Relaxed structures: CuPd(110) on Y2O3(110) (bixbyite structure)

The metal film is strained to fit the substrate, and the learned potential PET-MAD placed it. DFT then relaxed the substrate's upper half and the film's two nearest planes, with the rest of the film rigid.

The substrate's slab alone (48 O and 32 Y atoms), relaxed in r2SCAN+rVV10:
80
Lattice="-3.0551 8.641 0 -9.1652 0 0 0 0 32.9364" pbc="T T F"
O -3.92 4.39 5.5
O -6.877 6.312 5.565
O -9.703 2.735 5.732
Y -7.374 8.434 5.7
O -5.504 1.663 5.784
Y -7.662 2.129 5.909
Y -4.6 6.423 5.876
Y -1.822 4.477 6.059
O -2.401 6.682 6.081
O -5.33 8.623 6.123
Y -4.784 3.307 7.224
O -8.303 0.817 7.447
Y -1.335 1.385 7.526
O -7.094 3.423 7.501
O -8.297 7.821 7.514
Y -7.466 5.655 7.609
O -2.595 3.245 7.749
O -9.658 5.267 7.75
O -5.146 5.54 7.792
Y -10.524 7.386 7.859
O -2.322 0.101 9.156
O -5.114 2.201 9.238
Y -7.428 2.013 9.287
O -2.597 6.333 9.424
Y -4.58 0.002 9.524
O -9.64 2.306 9.548
Y -1.542 4.313 9.504
O -7.107 6.431 9.734
Y -4.792 6.62 9.735
O -9.907 8.563 9.817
Y -1.72 1.218 11.097
O -7.105 3.055 11.22
O -9.642 5.394 11.198
O -2.582 3.374 11.29
Y -4.781 2.96 11.364
O -5.115 5.175 11.445
Y -10.891 7.281 11.364
O -3.914 0.801 11.519
O -3.914 7.835 11.528
Y -7.44 5.261 11.607
O -6.969 0.005 12.915
O -0.727 1.928 12.999
Y -10.495 4.181 12.992
Y -4.579 6.478 13.232
O -6.837 6.801 13.151
Y -7.639 2.16 13.259
O -2.325 6.163 13.315
Y -4.775 0.134 13.5
O -5.383 2.386 13.469
O -8.311 4.314 13.556
O -2.221 3.514 14.943
O -5.26 5.106 14.928
Y -10.882 7.713 14.859
O -4.059 7.788 15.019
Y -1.328 1.354 15.082
Y -7.455 5.687 15.098
O -3.526 0.939 15.195
O -8.153 1.282 15.294
Y -4.383 3.077 15.313
O -8.685 7.569 15.273
O -8.488 4.413 16.672
Y -4.425 6.326 16.72
O -11.26 6.484 16.679
O -5.619 2.007 16.926
Y -1.558 4.298 17.004
O -6.601 6.588 17.041
Y -7.604 8.6 17.081
O -1.011 2.081 17.196
Y -7.832 2.284 17.328
O -3.815 4.218 17.33
Y -7.971 5.505 18.52
O -4.061 7.398 18.615
O -8.79 7.585 18.555
O -3.488 1.202 18.741
Y -4.816 2.936 18.69
Y -10.899 7.243 18.701
O -8.295 0.809 18.864
Y -1.322 0.805 18.897
O -6.807 3.684 18.932
O -10.125 5.14 18.953

The strained film alone (24 Cu and 24 Pd atoms), relaxed in r2SCAN+rVV10:
48
Lattice="-3.0551 8.641 0 -9.1652 0 0 0 0 32.9364" pbc="T T F"
Cu -8.214 0.187 21.312
Pd -1.595 0.907 21.32
Cu -4.141 1.627 21.312
Pd -6.687 2.347 21.32
Cu -9.233 3.067 21.312
Pd -2.614 3.787 21.32
Cu -5.159 4.507 21.312
Pd -7.706 5.227 21.32
Cu -10.251 5.947 21.312
Pd -3.632 6.668 21.32
Cu -6.178 7.388 21.312
Pd -8.724 8.108 21.32
Pd -3.634 0.186 23.336
Cu -6.18 0.906 23.333
Pd -8.725 1.627 23.336
Cu -2.106 2.346 23.333
Pd -4.652 3.067 23.336
Cu -7.198 3.787 23.333
Pd -9.744 4.507 23.336
Cu -3.125 5.227 23.333
Pd -5.67 5.947 23.336
Cu -8.216 6.667 23.333
Pd -10.762 7.387 23.336
Cu -4.143 8.107 23.333
Cu -8.214 0.188 25.373
Pd -1.594 0.908 25.373
Cu -4.14 1.628 25.373
Pd -6.686 2.348 25.373
Cu -9.232 3.068 25.373
Pd -2.613 3.789 25.373
Cu -5.159 4.509 25.373
Pd -7.705 5.229 25.373
Cu -10.25 5.949 25.373
Pd -3.631 6.669 25.373
Cu -6.177 7.389 25.373
Pd -8.723 8.109 25.373
Pd -3.631 0.188 27.47
Cu -6.177 0.908 27.47
Pd -8.723 1.628 27.47
Cu -2.104 2.348 27.47
Pd -4.649 3.069 27.47
Cu -7.195 3.789 27.47
Pd -9.741 4.509 27.47
Cu -3.122 5.229 27.47
Pd -5.668 5.949 27.47
Cu -8.214 6.669 27.47
Pd -10.76 7.389 27.47
Cu -4.14 8.109 27.47
